Relaxed crystal structures

YFe2Co2 (I4/mmm), relaxed in PBE:
{"group": "I4/mmm", "cell": {"a": 3.941, "c": 9.721}, "sites": [["Y", "2a", 0, 0, 0], ["Fe", "4d", 0, 0.5, 0.25], ["Co", "4e", 0, 0, 0.3824]]}

LuFe2Co2 (I4/mmm), relaxed in PBE:
{"group": "I4/mmm", "cell": {"a": 3.896, "c": 9.675}, "sites": [["Lu", "2a", 0, 0, 0], ["Fe", "4d", 0, 0.5, 0.25], ["Co", "4e", 0, 0, 0.3839]]}

YFe4 (I4/mmm), relaxed in PBE:
{"group": "I4/mmm", "cell": {"a": 3.915, "c": 9.624}, "sites": [["Y", "2a", 0, 0, 0], ["Fe", "4d", 0, 0.5, 0.25], ["Fe", "4e", 0, 0, 0.3876]]}

YMn2Co2 (I4/mmm), relaxed in PBE:
{"group": "I4/mmm", "cell": {"a": 3.951, "c": 9.77}, "sites": [["Y", "2a", 0, 0, 0], ["Mn", "4d", 0, 0.5, 0.25], ["Co", "4e", 0, 0, 0.3827]]}

YFe2Ni2 (I4/mmm), relaxed in PBE:
{"group": "I4/mmm", "cell": {"a": 3.843, "c": 10.351}, "sites": [["Y", "2a", 0, 0, 0], ["Fe", "4d", 0, 0.5, 0.25], ["Ni", "4e", 0, 0, 0.3864]]}

LaFe2Rh2 (I4/mmm), relaxed in PBE:
{"group": "I4/mmm", "cell": {"a": 4.181, "c": 10.495}, "sites": [["La", "2a", 0, 0, 0], ["Fe", "4d", 0, 0.5, 0.25], ["Rh", "4e", 0, 0, 0.3759]]}

CaCo4 (I4/mmm), relaxed in PBE:
{"group": "I4/mmm", "cell": {"a": 3.979, "c": 9.507}, "sites": [["Ca", "2a", 0, 0, 0], ["Co", "4d", 0, 0.5, 0.25], ["Co", "4e", 0, 0, 0.3774]]}
